Relaxed structures: Ia-3 Lu2O3(100) on I-42m Zr3GeO8(001)

1 cell of Lu2O3(100) on 4 of Zr3GeO8(001), with [010] along [100]; the film is strained by −2.2% and −2.2% in the plane and +2.3% along its normal. The learned potential PET-MAD placed the film on the substrate, for up to three pairs of terminations. DFT then relaxed up to 6 Å on each side of the interface, with the rest of the substrate held and the rest of the film rigid, and the same atoms of each slab alone.

The interface (16 Ge, 64 Lu, 224 O and 48 Zr atoms), relaxed in r2SCAN+rVV10:
352
Lattice="10.0177 0 0 0 10.0177 0 0 0 57.6" pbc="T T F"
O 1.334 1.342 6.837
O 6.343 1.342 6.837
O 3.663 3.671 6.835
O 8.671 3.671 6.835
O 1.334 6.351 6.837
O 6.343 6.351 6.837
O 3.663 8.68 6.835
O 8.671 8.68 6.835
Ge 2.499 2.505 7.542
Ge 7.508 2.505 7.542
Ge 2.499 7.514 7.542
Ge 7.508 7.514 7.542
Zr 5.003 0.002 7.772
Zr 10.012 0.002 7.772
Zr 5.003 5.011 7.772
Zr 10.012 5.011 7.772
O 3.58 1.425 8.503
O 8.589 1.425 8.503
O 1.418 3.585 8.504
O 6.427 3.585 8.504
O 3.58 6.434 8.503
O 8.589 6.434 8.503
O 1.418 8.594 8.504
O 6.427 8.594 8.504
O 0.961 0.966 9.439
O 5.97 0.966 9.439
O 4.038 4.044 9.437
O 9.047 4.044 9.437
O 0.961 5.975 9.439
O 5.97 5.975 9.439
O 4.038 9.053 9.437
O 9.047 9.053 9.437
Zr 2.501 0.003 10.328
Zr 7.51 0.003 10.328
Zr 5.007 2.507 10.328
Zr 10.016 2.507 10.328
Zr 2.501 5.012 10.328
Zr 7.51 5.012 10.328
Zr 5.007 7.516 10.328
Zr 10.016 7.516 10.328
O 3.478 1.532 11.258
O 8.487 1.532 11.258
O 1.53 3.48 11.257
O 6.539 3.48 11.257
O 3.478 6.541 11.258
O 8.487 6.541 11.258
O 1.53 8.489 11.257
O 6.539 8.489 11.257
O 1.069 1.069 12.021
O 6.078 1.069 12.021
O 3.94 3.94 12.021
O 8.949 3.94 12.021
O 1.069 6.078 12.021
O 6.078 6.078 12.021
O 3.94 8.949 12.021
O 8.949 8.949 12.021
Ge 0 0 12.958
Ge 5.009 0 12.958
Zr 2.504 2.504 12.958
Zr 7.513 2.504 12.958
Ge 0 5.009 12.958
Ge 5.009 5.009 12.958
Zr 2.504 7.513 12.958
Zr 7.513 7.513 12.958
O 3.94 1.069 13.895
O 8.949 1.069 13.895
O 1.069 3.94 13.895
O 6.078 3.94 13.895
O 3.94 6.078 13.895
O 8.949 6.078 13.895
O 1.069 8.949 13.895
O 6.078 8.949 13.895
O 1.519 1.519 14.62
O 6.528 1.519 14.62
O 3.49 3.49 14.62
O 8.499 3.49 14.62
O 1.519 6.528 14.62
O 6.528 6.528 14.62
O 3.49 8.499 14.62
O 8.499 8.499 14.62
Zr 2.504 0 15.571
Zr 7.513 0 15.571
Zr 0 2.504 15.571
Zr 5.009 2.504 15.571
Zr 2.504 5.009 15.571
Zr 7.513 5.009 15.571
Zr 0 7.513 15.571
Zr 5.009 7.513 15.571
O 4.023 0.986 16.523
O 9.032 0.986 16.523
O 0.986 4.023 16.523
O 5.994 4.023 16.523
O 4.023 5.994 16.523
O 9.032 5.994 16.523
O 0.986 9.032 16.523
O 5.994 9.032 16.523
O 1.435 1.435 17.248
O 6.444 1.435 17.248
O 3.573 3.573 17.248
O 8.582 3.573 17.248
O 1.435 6.444 17.248
O 6.444 6.444 17.248
O 3.573 8.582 17.248
O 8.582 8.582 17.248
Zr 0 0 18.185
Zr 5.009 0 18.185
Ge 2.504 2.504 18.185
Ge 7.513 2.504 18.185
Zr 0 5.009 18.185
Zr 5.009 5.009 18.185
Ge 2.504 7.513 18.185
Ge 7.513 7.513 18.185
O 3.573 1.435 19.122
O 8.582 1.435 19.122
O 1.435 3.573 19.122
O 6.444 3.573 19.122
O 3.573 6.444 19.122
O 8.582 6.444 19.122
O 1.435 8.582 19.122
O 6.444 8.582 19.122
O 0.986 0.986 19.847
O 5.994 0.986 19.847
O 4.023 4.023 19.847
O 9.032 4.023 19.847
O 0.986 5.994 19.847
O 5.994 5.994 19.847
O 4.023 9.032 19.847
O 9.032 9.032 19.847
Zr 2.504 0 20.798
Zr 7.513 0 20.798
Zr 0 2.504 20.798
Zr 5.009 2.504 20.798
Zr 2.504 5.009 20.798
Zr 7.513 5.009 20.798
Zr 0 7.513 20.798
Zr 5.009 7.513 20.798
O 3.484 1.521 21.735
O 8.479 1.531 21.745
O 8.507 6.528 21.745
O 1.528 8.488 21.746
O 6.532 8.497 21.746
O 1.5 3.498 21.75
O 6.525 3.493 21.753
O 3.5 6.52 21.753
O 3.925 3.95 22.429
O 1.059 1.07 22.471
O 6.073 1.099 22.538
O 8.923 3.932 22.531
O 1.089 6.067 22.482
O 6.109 6.071 22.495
O 3.954 8.93 22.454
O 8.939 8.954 22.487
Ge 10.001 0.017 23.401
Zr 2.495 2.505 23.392
Ge 0.021 4.998 23.41
Ge 5.01 4.987 23.376
Zr 2.519 7.49 23.423
Zr 7.534 7.516 23.425
Ge 4.988 10.01 23.401
Zr 7.472 2.523 23.475
O 3.885 1.043 24.292
O 8.93 1.11 24.314
O 6.022 3.888 24.323
O 4.013 6.092 24.337
O 8.992 6.104 24.316
O 1.056 8.946 24.309
O 6.112 8.982 24.314
O 1.054 3.923 24.356
O 3.491 3.523 24.944
O 3.54 8.559 25.033
O 1.479 1.468 25.097
O 1.57 6.504 25.12
O 8.505 8.534 25.133
O 8.489 3.513 25.231
O 6.616 6.538 25.15
O 6.509 1.575 25.343
Zr 4.982 7.473 25.941
Zr 0.137 7.629 25.936
Zr 2.658 0.101 25.962
Zr 9.912 2.334 26.004
Zr 4.995 2.837 26.137
Zr 2.477 4.84 26.094
Zr 7.772 5.198 26.116
Zr 7.367 9.936 26.065
O 9.015 0.802 27.025
O 3.824 1.291 26.986
O 1.121 3.555 26.993
O 6.259 4.276 27.016
O 9.182 6.29 26.97
O 3.61 6.534 27.002
O 6 8.85 26.966
O 1.384 8.85 27.073
O 3.739 3.928 27.394
Lu 2.419 2.686 28.785
Lu 2.655 7.654 28.811
Lu 9.866 9.808 29.012
Lu 5.1 4.686 29.063
O 1.626 0.946 29.538
O 8.424 8.499 29.654
O 6.45 3.259 29.772
O 3.359 6.022 29.767
O 1.148 3.644 29.946
O 3.94 8.765 29.863
O 9.123 5.485 29.959
O 1.139 8.345 30.043
O 3.805 3.365 30.178
O 6.107 6.011 30.232
O 8.871 1.042 30.279
Lu 7.61 4.675 31.018
Lu 9.574 7.125 31.014
Lu 0.258 2.26 31.244
Lu 4.715 7.2 31.227
Lu 7.602 9.643 31.232
Lu 2.49 9.758 31.215
Lu 5.332 2.37 31.315
Lu 2.38 4.786 31.254
O 3.767 1.18 32.216
O 1.14 6.242 32.246
O 8.785 3.268 32.296
O 6.182 8.319 32.261
O 1.058 0.69 32.537
O 6.521 1.02 32.53
O 6.041 3.774 32.607
O 3.882 5.712 32.573
O 8.382 6.025 32.618
O 8.908 8.766 32.55
O 1.492 3.471 32.721
O 3.431 8.471 32.657
Lu 9.935 4.782 33.458
Lu 4.981 9.752 33.461
Lu 2.459 1.915 33.821
Lu 7.479 2.569 33.815
Lu 2.452 6.926 33.809
Lu 7.487 7.545 33.803
Lu 9.979 9.743 34.15
Lu 4.964 4.755 34.166
O 8.416 1.03 34.964
O 3.417 3.451 34.961
O 6.512 6.038 34.962
O 1.51 8.458 34.964
O 3.9 0.714 35.068
O 8.902 3.79 35.063
O 1.027 5.697 35.063
O 6.029 8.778 35.068
O 1.152 1.177 35.38
O 6.175 3.301 35.378
O 3.755 6.193 35.378
O 8.779 8.31 35.379
Lu 4.631 2.251 36.427
Lu 9.639 2.251 36.426
Lu 2.461 4.745 36.428
Lu 7.47 4.746 36.427
Lu 0.293 7.239 36.425
Lu 5.3 7.24 36.428
Lu 2.462 9.752 36.425
Lu 7.469 9.753 36.426
O 6.159 1.179 37.475
O 1.166 3.297 37.475
O 8.764 6.194 37.474
O 3.773 8.311 37.475
O 8.907 0.711 37.783
O 3.893 3.789 37.79
O 6.036 5.7 37.79
O 1.024 8.776 37.785
O 3.408 1.028 37.889
O 8.426 3.451 37.891
O 1.504 6.038 37.89
O 6.52 8.458 37.888
Lu 9.973 4.746 38.71
Lu 4.966 9.752 38.7
Lu 7.465 1.914 39.044
Lu 2.463 2.566 39.048
Lu 7.465 6.923 39.049
Lu 2.464 7.576 39.043
Lu 4.965 4.744 39.392
Lu 9.974 9.754 39.382
O 1.503 1.029 40.201
O 6.519 3.449 40.203
O 3.408 6.039 40.203
O 8.425 8.46 40.2
O 6.036 0.688 40.302
O 1.02 3.769 40.307
O 8.909 5.723 40.307
O 3.893 8.799 40.303
O 8.764 1.184 40.617
O 3.77 3.301 40.618
O 6.161 6.186 40.619
O 1.166 8.309 40.617
Lu 0.291 2.231 41.667
Lu 5.302 2.23 41.665
Lu 2.46 4.744 41.665
Lu 7.471 4.743 41.664
Lu 4.63 7.259 41.665
Lu 9.64 7.26 41.666
Lu 2.461 9.755 41.666
Lu 7.469 9.754 41.667
O 3.755 1.185 42.713
O 8.782 3.303 42.714
O 1.151 6.188 42.714
O 6.175 8.306 42.714
O 1.027 0.691 43.029
O 6.033 3.767 43.024
O 3.899 5.72 43.023
O 8.902 8.798 43.029
O 6.512 1.029 43.13
O 1.511 3.449 43.127
O 8.416 6.037 43.128
O 3.417 8.46 43.13
Lu 9.961 4.745 43.974
Lu 4.968 9.742 43.964
Lu 2.447 1.914 44.296
Lu 7.482 2.551 44.316
Lu 2.433 6.965 44.303
Lu 7.469 7.564 44.318
Lu 4.968 4.766 44.636
Lu 10.016 9.72 44.666
O 3.882 0.707 45.508
O 8.418 0.989 45.459
O 3.421 3.47 45.536
O 1.015 5.729 45.549
O 6.519 6.027 45.484
O 1.566 8.489 45.497
O 8.885 3.776 45.62
O 6.051 8.791 45.574
O 1.129 1.25 45.826
O 3.748 6.199 45.846
O 6.168 3.324 45.906
O 8.796 8.218 45.869
Lu 4.588 2.126 46.807
Lu 2.342 4.844 46.853
Lu 5.158 7.342 46.949
Lu 9.655 2.184 46.983
Lu 7.416 4.725 46.959
Lu 7.59 9.677 46.961
Lu 0.368 7.4 47.13
Lu 2.339 9.854 47.161
O 6.153 1.143 47.873
O 1.098 3.43 47.882
O 3.818 8.537 47.965
O 0.744 9.071 48.139
O 8.786 0.798 48.327
O 5.947 5.721 48.306
O 8.78 6.231 48.32
O 3.454 1.312 48.362
O 1.541 6.023 48.4
O 6.537 8.443 48.449
O 8.338 3.564 48.648
Lu 0.122 4.72 49.099
Lu 4.881 9.983 49.171
Lu 7.416 1.753 49.446
Lu 7.161 6.844 49.423
O 6.186 0.643 50.649

The strained slab of Ia-3 Lu2O3(100) alone (64 Lu and 96 O atoms), relaxed in r2SCAN+rVV10:
160
Lattice="10.0177 0 0 0 10.0177 0 0 0 38.4" pbc="T T F"
O 3.849 3.494 7.706
O 1.921 0.103 8.414
Lu 2.766 2.204 8.772
Lu 2.756 8.14 8.957
Lu 9.897 9.638 9.144
Lu 4.904 4.538 9.159
O 3.291 6.195 9.727
O 1.243 2.993 9.814
O 8.482 8.322 9.852
O 6.427 3.231 9.969
O 4.025 8.942 10.237
O 6.112 5.947 10.344
O 1.184 8.402 10.308
O 9 0.879 10.4
O 3.719 3.353 10.424
O 9.695 5.072 10.627
Lu 2.042 4.773 11.031
Lu 7.581 4.635 11.168
Lu 9.613 7.079 11.273
Lu 0.131 2.312 11.408
Lu 4.706 7.088 11.351
Lu 7.585 9.567 11.363
Lu 5.283 2.404 11.502
Lu 2.497 9.665 11.627
O 3.734 1.168 12.429
O 1.16 6.309 12.443
O 6.166 8.277 12.409
O 8.696 3.247 12.503
O 6.524 0.999 12.649
O 0.995 0.739 12.682
O 1.453 3.511 12.737
O 3.821 5.667 12.667
O 8.905 8.739 12.706
O 6.073 3.811 12.752
O 8.333 6.032 12.762
O 3.45 8.447 12.924
Lu 9.916 4.788 13.567
Lu 5.005 9.753 13.631
Lu 2.412 1.973 13.961
Lu 7.439 2.55 13.996
Lu 2.452 6.874 13.973
Lu 7.457 7.533 13.965
Lu 4.929 4.764 14.28
Lu 9.955 9.734 14.317
O 8.396 1.022 15.117
O 3.396 3.443 15.114
O 6.491 6.031 15.115
O 1.49 8.45 15.117
O 3.88 0.707 15.221
O 8.881 3.783 15.216
O 1.007 5.69 15.216
O 6.008 8.77 15.221
O 1.132 1.169 15.533
O 6.155 3.293 15.531
O 3.734 6.185 15.531
O 8.758 8.302 15.531
Lu 4.611 2.243 16.579
Lu 9.618 2.243 16.578
Lu 2.44 4.737 16.58
Lu 7.45 4.738 16.58
Lu 0.273 7.231 16.578
Lu 5.28 7.232 16.581
Lu 2.442 9.744 16.578
Lu 7.449 9.745 16.579
O 6.139 1.171 17.628
O 1.146 3.289 17.627
O 8.744 6.186 17.627
O 3.753 8.304 17.628
O 8.887 0.703 17.936
O 3.873 3.781 17.943
O 6.016 5.692 17.943
O 1.004 8.768 17.938
O 3.387 1.021 18.042
O 8.406 3.443 18.044
O 1.483 6.03 18.043
O 6.499 8.45 18.041
Lu 9.952 4.739 18.863
Lu 4.946 9.744 18.852
Lu 7.444 1.906 19.197
Lu 2.443 2.558 19.201
Lu 7.445 6.915 19.202
Lu 2.444 7.569 19.196
Lu 4.945 4.736 19.545
Lu 9.953 9.746 19.535
O 1.483 1.022 20.354
O 6.499 3.442 20.356
O 3.387 6.031 20.356
O 8.405 8.452 20.353
O 6.016 0.681 20.455
O 1 3.761 20.46
O 8.889 5.715 20.46
O 3.873 8.791 20.455
O 8.743 1.176 20.77
O 3.75 3.293 20.771
O 6.141 6.178 20.772
O 1.146 8.302 20.77
Lu 0.271 2.223 21.82
Lu 5.282 2.222 21.817
Lu 2.44 4.736 21.818
Lu 7.451 4.735 21.817
Lu 4.609 7.252 21.818
Lu 9.619 7.252 21.819
Lu 2.441 9.747 21.819
Lu 7.449 9.746 21.82
O 3.735 1.177 22.866
O 8.761 3.295 22.867
O 1.13 6.18 22.867
O 6.155 8.298 22.866
O 1.007 0.683 23.182
O 6.013 3.759 23.177
O 3.878 5.712 23.175
O 8.882 8.79 23.182
O 6.492 1.022 23.282
O 1.491 3.442 23.28
O 8.396 6.029 23.281
O 3.397 8.452 23.283
Lu 9.941 4.737 24.126
Lu 4.947 9.735 24.117
Lu 2.427 1.906 24.449
Lu 7.462 2.544 24.468
Lu 2.413 6.957 24.456
Lu 7.449 7.557 24.471
Lu 4.947 4.758 24.789
Lu 9.996 9.712 24.819
O 8.397 0.981 25.612
O 6.499 6.019 25.637
O 3.862 0.699 25.661
O 3.4 3.463 25.689
O 0.995 5.721 25.702
O 1.546 8.481 25.65
O 6.031 8.784 25.727
O 8.864 3.768 25.773
O 1.109 1.242 25.979
O 3.728 6.191 25.999
O 8.776 8.21 26.022
O 6.147 3.316 26.058
Lu 4.567 2.119 26.96
Lu 2.322 4.836 27.006
Lu 9.635 2.177 27.136
Lu 7.396 4.717 27.111
Lu 5.137 7.335 27.102
Lu 7.57 9.669 27.114
Lu 0.348 7.392 27.283
Lu 2.319 9.846 27.314
O 6.132 1.136 28.025
O 1.077 3.423 28.035
O 3.798 8.529 28.117
O 0.724 9.063 28.291
O 8.765 0.791 28.48
O 3.434 1.304 28.515
O 5.926 5.713 28.459
O 8.76 6.224 28.473
O 1.52 6.016 28.553
O 6.517 8.435 28.602
O 8.318 3.557 28.801
Lu 0.102 4.712 29.252
Lu 4.861 9.975 29.323
Lu 7.396 1.745 29.599
Lu 7.141 6.836 29.576
O 6.166 0.635 30.802
